Relaxed surfaces of Ir3Pt19Cu2Si12 (P-42m)

Miller indices refer to the conventional cell with roughly a = 5.7 Å, c = 17.0 Å. A slab's termination, or an adsorbate's site, needn't be the most stable one. Unless it was free, the lattice is the bulk crystal's, which may come from another functional.

A (113) slab (6 Cu, 9 Ir, 57 Pt and 36 Si atoms), relaxed in RPBE with the first 60 atoms held:
108
Lattice="8.1198 0 0 4.0599 21.0719 0 0 0 22.6587" pbc="T T F"
Pt 2.044 1.155 6.108
Pt 6.076 1.155 6.108
Pt 2.016 8.198 6.074
Pt 6.104 8.198 6.074
Pt 8.12 11.681 6.087
Pt 6.073 15.234 6.104
Pt 10.167 15.234 6.104
Pt 4.06 18.716 6.093
Pt 4.06 11.703 6.163
Pt 8.12 18.736 6.178
Cu 4.06 4.651 6.316
Cu 8.12 4.651 6.362
Si 8.12 2.234 6.734
Si 4.06 2.293 6.725
Si 4.06 9.317 6.688
Si 8.12 9.356 6.706
Si 6.133 12.898 6.71
Si 10.107 12.898 6.71
Si 8.12 16.343 6.724
Si 4.06 16.394 6.732
Si 6.048 19.914 6.732
Si 10.191 19.914 6.732
Si 2.073 5.906 6.76
Si 6.046 5.906 6.76
Ir 8.12 0.009 7.641
Pt 2.033 3.517 7.558
Pt 6.087 3.517 7.558
Ir 4.06 6.986 7.557
Pt 8.12 6.966 7.562
Pt 2.026 10.517 7.606
Pt 6.094 10.517 7.606
Pt 4.06 14.045 7.618
Ir 8.12 14.041 7.596
Pt 6.085 17.566 7.634
Pt 10.154 17.566 7.634
Pt 4.06 0.028 7.664
Cu 4.06 2.323 9.239
Cu 8.12 2.323 9.239
Pt 2.03 5.812 9.223
Pt 6.09 5.812 9.223
Pt 4.06 9.329 9.226
Pt 8.12 9.33 9.227
Pt 6.09 12.859 9.239
Pt 10.15 12.859 9.239
Pt 4.06 16.387 9.25
Pt 8.12 16.389 9.252
Pt 6.09 19.905 9.255
Pt 10.15 19.905 9.255
Si 8.12 0.012 10.047
Si 4.06 6.97 10
Si 8.12 14.036 10.028
Si 1.995 3.481 10.059
Si 6.124 3.481 10.059
Si 8.12 6.93 10.057
Si 2.067 10.529 10.076
Si 6.053 10.529 10.076
Si 4.06 13.994 10.088
Si 6.124 17.594 10.106
Si 10.115 17.594 10.106
Si 8.12 21.043 10.103
Pt 2.032 1.139 10.915
Pt 6.088 1.139 10.915
Pt 4.06 4.601 10.869
Ir 8.12 4.602 10.853
Pt 2.031 8.148 10.888
Pt 6.088 8.148 10.888
Ir 4.06 11.679 10.893
Pt 8.12 11.68 10.91
Pt 6.089 15.216 10.919
Pt 10.15 15.216 10.919
Ir 8.12 18.763 10.933
Pt 4.06 18.773 10.956
Pt 2.051 3.443 12.502
Pt 6.069 3.443 12.502
Pt 4.06 6.977 12.497
Pt 8.12 6.996 12.501
Pt 6.108 10.479 12.518
Pt 10.131 10.479 12.518
Pt 4.06 14.042 12.53
Pt 8.12 14.025 12.524
Pt 6.071 17.553 12.544
Pt 10.169 17.553 12.544
Cu 4.06 21.03 12.542
Cu 8.12 21.058 12.547
Si 8.12 4.618 13.321
Si 4.06 11.666 13.348
Si 8.12 18.713 13.376
Si 2.065 1.173 13.491
Si 6.055 1.173 13.491
Si 4.06 4.582 13.479
Si 1.998 8.167 13.468
Si 6.122 8.167 13.468
Si 8.12 11.627 13.488
Si 6.058 15.215 13.49
Si 10.181 15.215 13.49
Si 4.06 18.663 13.52
Pt 8.12 2.244 13.979
Pt 2.028 5.795 13.976
Pt 6.091 5.795 13.976
Pt 4.06 9.324 14.018
Pt 6.09 12.838 14.009
Pt 10.15 12.838 14.009
Pt 8.12 16.374 14.018
Pt 6.092 19.94 13.974
Pt 10.148 19.94 13.974
Ir 4.06 2.255 14.066
Ir 8.12 9.319 14.086
Ir 4.06 16.364 14.1

A (113) slab (6 Cu, 9 Ir, 57 Pt and 36 Si atoms), relaxed in RPBE with the first 60 atoms held:
108
Lattice="8.1198 0 0 4.0599 21.0719 0 0 0 22.6587" pbc="T T F"
Ir 4.06 2.257 6.102
Pt 4.06 9.329 6.145
Ir 8.12 9.325 6.078
Ir 4.06 16.368 6.064
Pt 8.12 16.378 6.144
Pt 8.12 2.246 6.189
Pt 2.028 5.799 6.186
Pt 6.091 5.799 6.186
Pt 6.089 12.843 6.152
Pt 10.15 12.843 6.152
Pt 6.09 19.944 6.194
Pt 10.15 19.944 6.194
Si 2.065 1.176 6.679
Si 6.055 1.176 6.679
Si 4.06 4.587 6.687
Si 1.998 8.172 6.695
Si 6.122 8.172 6.695
Si 8.12 11.633 6.677
Si 6.058 15.218 6.674
Si 10.181 15.218 6.674
Si 4.06 18.666 6.651
Si 8.12 4.622 6.837
Si 4.06 11.671 6.812
Si 8.12 18.716 6.786
Pt 6.11 10.485 7.643
Pt 10.129 10.485 7.643
Pt 4.06 14.048 7.631
Pt 8.12 14.028 7.638
Pt 6.07 17.555 7.619
Pt 10.17 17.555 7.619
Cu 4.06 21.031 7.628
Cu 8.12 21.061 7.619
Pt 2.052 3.447 7.66
Pt 6.067 3.447 7.66
Pt 4.06 6.98 7.666
Pt 8.12 7.002 7.66
Pt 4.06 18.766 9.223
Ir 8.12 18.763 9.226
Pt 2.03 1.149 9.263
Pt 6.09 1.149 9.263
Pt 4.06 4.604 9.304
Ir 8.12 4.608 9.301
Pt 2.03 8.155 9.277
Pt 6.09 8.155 9.277
Ir 4.06 11.685 9.263
Pt 8.12 11.685 9.263
Pt 6.09 15.216 9.25
Pt 10.15 15.216 9.25
Si 8.12 0.012 10.112
Si 1.995 3.481 10.1
Si 6.124 3.481 10.1
Si 8.12 6.93 10.102
Si 2.067 10.529 10.082
Si 6.053 10.529 10.082
Si 4.06 13.994 10.071
Si 8.12 14.036 10.131
Si 6.124 17.594 10.053
Si 10.115 17.594 10.053
Si 8.12 21.043 10.055
Si 4.06 6.97 10.158
Pt 2.033 5.809 10.937
Pt 6.087 5.809 10.937
Pt 8.12 9.329 10.926
Pt 6.093 12.866 10.936
Pt 10.146 12.866 10.936
Pt 4.06 16.39 10.888
Pt 8.12 16.386 10.922
Pt 6.088 19.915 10.914
Pt 10.152 19.915 10.914
Cu 8.12 2.342 10.993
Cu 4.06 2.353 10.966
Pt 4.06 9.331 10.956
Pt 4.06 0.035 12.5
Ir 8.12 0.016 12.527
Pt 4.06 14.053 12.542
Pt 6.082 17.569 12.524
Pt 10.158 17.569 12.524
Pt 2.033 3.519 12.613
Pt 6.087 3.519 12.613
Ir 4.06 6.986 12.606
Pt 8.12 6.967 12.595
Pt 6.097 10.521 12.556
Pt 10.142 10.521 12.556
Ir 8.12 14.044 12.572
Si 2.074 5.907 13.401
Si 6.046 5.907 13.401
Si 8.12 16.345 13.444
Si 4.06 16.397 13.418
Si 6.048 19.916 13.431
Si 10.191 19.916 13.431
Si 8.12 2.235 13.465
Si 4.06 2.297 13.459
Si 4.06 9.32 13.483
Si 8.12 9.359 13.452
Si 6.134 12.903 13.46
Si 10.106 12.903 13.46
Cu 8.12 4.654 13.804
Cu 4.06 4.654 13.854
Pt 4.06 11.707 13.996
Pt 8.12 18.737 13.979
Pt 2.046 1.154 14.067
Pt 6.074 1.154 14.067
Pt 2.015 8.2 14.085
Pt 6.105 8.2 14.085
Pt 8.12 11.683 14.08
Pt 6.071 15.239 14.059
Pt 10.168 15.239 14.059
Pt 4.06 18.718 14.069

A (113) slab with C added as an adsorbate (1 C, 6 Cu, 9 Ir, 57 Pt and 36 Si atoms), relaxed in RPBE with the first 60 atoms held:
109
Lattice="8.1198 0 0 4.0599 21.0719 0 0 0 22.6587" pbc="T T F"
Pt 2.044 1.155 6.108
Pt 6.076 1.155 6.108
Pt 2.016 8.198 6.074
Pt 6.104 8.198 6.074
Pt 8.12 11.681 6.087
Pt 6.073 15.234 6.104
Pt 10.167 15.234 6.104
Pt 4.06 18.716 6.093
Pt 4.06 11.703 6.163
Pt 8.12 18.736 6.178
Cu 4.06 4.651 6.316
Cu 8.12 4.651 6.362
Si 8.12 2.234 6.734
Si 4.06 2.293 6.725
Si 4.06 9.317 6.688
Si 8.12 9.356 6.706
Si 6.133 12.898 6.71
Si 10.107 12.898 6.71
Si 8.12 16.343 6.724
Si 4.06 16.394 6.732
Si 6.048 19.914 6.732
Si 10.191 19.914 6.732
Si 2.073 5.906 6.76
Si 6.046 5.906 6.76
Ir 8.12 0.009 7.641
Pt 2.033 3.517 7.558
Pt 6.087 3.517 7.558
Ir 4.06 6.986 7.557
Pt 8.12 6.966 7.562
Pt 2.026 10.517 7.606
Pt 6.094 10.517 7.606
Pt 4.06 14.045 7.618
Ir 8.12 14.041 7.596
Pt 6.085 17.566 7.634
Pt 10.154 17.566 7.634
Pt 4.06 0.028 7.664
Cu 4.06 2.323 9.239
Cu 8.12 2.323 9.239
Pt 2.03 5.812 9.223
Pt 6.09 5.812 9.223
Pt 4.06 9.329 9.226
Pt 8.12 9.33 9.227
Pt 6.09 12.859 9.239
Pt 10.15 12.859 9.239
Pt 4.06 16.387 9.25
Pt 8.12 16.389 9.252
Pt 6.09 19.905 9.255
Pt 10.15 19.905 9.255
Si 8.12 0.012 10.047
Si 4.06 6.97 10
Si 8.12 14.036 10.028
Si 1.995 3.481 10.059
Si 6.124 3.481 10.059
Si 8.12 6.93 10.057
Si 2.067 10.529 10.076
Si 6.053 10.529 10.076
Si 4.06 13.994 10.088
Si 6.124 17.594 10.106
Si 10.115 17.594 10.106
Si 8.12 21.043 10.103
Pt 2.033 1.144 10.921
Pt 6.087 1.144 10.921
Pt 4.06 4.601 10.865
Ir 8.12 4.603 10.852
Pt 2.032 8.144 10.885
Pt 6.087 8.144 10.885
Ir 4.06 11.685 10.905
Pt 8.12 11.668 10.909
Pt 6.079 15.218 10.917
Pt 10.161 15.219 10.917
Pt 4.059 18.767 10.945
Ir 8.12 18.762 10.944
Cu 4.06 0.01 12.538
Cu 8.12 0.015 12.534
Pt 2.049 3.451 12.501
Pt 6.071 3.451 12.501
Pt 4.06 6.973 12.495
Pt 8.119 6.996 12.497
Pt 2.015 10.463 12.514
Pt 6.105 10.462 12.514
Pt 8.12 14.001 12.501
Pt 4.06 14.056 12.566
Pt 6.062 17.557 12.568
Pt 10.179 17.557 12.57
Si 8.12 4.636 13.316
Si 4.06 11.642 13.357
Si 6.115 15.171 13.438
Si 10.125 15.171 13.435
Si 8.119 18.728 13.381
Si 4.061 18.776 13.444
Si 2.059 1.203 13.505
Si 6.063 1.203 13.504
Si 4.06 4.59 13.474
Si 1.999 8.163 13.473
Si 6.121 8.163 13.472
Si 8.12 11.598 13.486
Pt 8.12 2.288 14.012
Pt 2.029 5.798 13.981
Pt 6.089 5.798 13.982
Pt 4.06 9.31 14.027
Pt 6.095 12.813 13.996
Pt 10.143 12.814 13.996
Pt 8.12 16.366 13.997
Pt 6.102 19.974 13.959
Pt 10.137 19.973 13.96
Ir 4.06 2.271 14.07
Ir 8.119 9.303 14.09
Ir 4.06 16.388 14.13
C 4.056 16.388 15.836

A (113) slab with C added as an adsorbate (1 C, 6 Cu, 9 Ir, 57 Pt and 36 Si atoms), relaxed in RPBE with the first 60 atoms held:
109
Lattice="8.1198 0 0 4.0599 21.0719 0 0 0 22.6587" pbc="T T F"
Pt 2.044 1.155 6.108
Pt 6.076 1.155 6.108
Pt 2.016 8.198 6.074
Pt 6.104 8.198 6.074
Pt 8.12 11.681 6.087
Pt 6.073 15.234 6.104
Pt 10.167 15.234 6.104
Pt 4.06 18.716 6.093
Pt 4.06 11.703 6.163
Pt 8.12 18.736 6.178
Cu 4.06 4.651 6.316
Cu 8.12 4.651 6.362
Si 8.12 2.234 6.734
Si 4.06 2.293 6.725
Si 4.06 9.317 6.688
Si 8.12 9.356 6.706
Si 6.133 12.898 6.71
Si 10.107 12.898 6.71
Si 8.12 16.343 6.724
Si 4.06 16.394 6.732
Si 6.048 19.914 6.732
Si 10.191 19.914 6.732
Si 2.073 5.906 6.76
Si 6.046 5.906 6.76
Ir 8.12 0.009 7.641
Pt 2.033 3.517 7.558
Pt 6.087 3.517 7.558
Ir 4.06 6.986 7.557
Pt 8.12 6.966 7.562
Pt 2.026 10.517 7.606
Pt 6.094 10.517 7.606
Pt 4.06 14.045 7.618
Ir 8.12 14.041 7.596
Pt 6.085 17.566 7.634
Pt 10.154 17.566 7.634
Pt 4.06 0.028 7.664
Cu 4.06 2.323 9.239
Cu 8.12 2.323 9.239
Pt 2.03 5.812 9.223
Pt 6.09 5.812 9.223
Pt 4.06 9.329 9.226
Pt 8.12 9.33 9.227
Pt 6.09 12.859 9.239
Pt 10.15 12.859 9.239
Pt 4.06 16.387 9.25
Pt 8.12 16.389 9.252
Pt 6.09 19.905 9.255
Pt 10.15 19.905 9.255
Si 8.12 0.012 10.047
Si 4.06 6.97 10
Si 8.12 14.036 10.028
Si 1.995 3.481 10.059
Si 6.124 3.481 10.059
Si 8.12 6.93 10.057
Si 2.067 10.529 10.076
Si 6.053 10.529 10.076
Si 4.06 13.994 10.088
Si 6.124 17.594 10.106
Si 10.115 17.594 10.106
Si 8.12 21.043 10.103
Pt 2.028 1.159 10.84
Pt 6.095 1.151 10.896
Pt 4.057 4.601 10.86
Ir 8.108 4.591 10.868
Pt 2.027 8.146 10.889
Pt 6.084 8.146 10.891
Ir 4.06 11.681 10.894
Pt 8.119 11.68 10.912
Pt 6.092 15.242 10.939
Pt 10.151 15.207 10.913
Ir 8.126 18.751 10.927
Pt 4.071 18.761 10.956
Pt 2.081 3.454 12.52
Pt 4.05 6.974 12.502
Pt 8.109 6.992 12.498
Pt 6.105 10.476 12.518
Pt 10.133 10.475 12.515
Pt 4.063 14.047 12.527
Pt 8.126 14.029 12.521
Pt 10.197 17.525 12.541
Cu 4.044 20.942 12.545
Cu 8.165 20.979 12.465
Pt 5.964 3.413 12.556
Pt 6.089 17.63 12.605
Si 1.926 1.124 13.237
Si 8.09 4.61 13.309
Si 4.064 11.666 13.347
Si 8.185 18.689 13.366
Si 6.043 1.106 13.459
Si 4.043 4.597 13.518
Si 1.995 8.167 13.472
Si 6.115 8.169 13.475
Si 8.12 11.621 13.484
Si 6.071 15.225 13.484
Si 10.188 15.202 13.499
Si 4.097 18.638 13.549
Pt 8.075 2.225 13.913
Pt 2.005 5.798 13.978
Pt 6.082 5.799 13.981
Pt 4.055 9.326 14.022
Pt 6.095 12.843 13.998
Pt 10.152 12.832 14.003
Pt 8.133 16.367 14.031
Pt 10.207 19.887 14.029
Ir 3.953 2.016 14.124
Ir 8.118 9.313 14.081
Ir 4.073 16.345 14.113
Pt 6.275 19.986 14.229
C 3.084 0.583 14.967
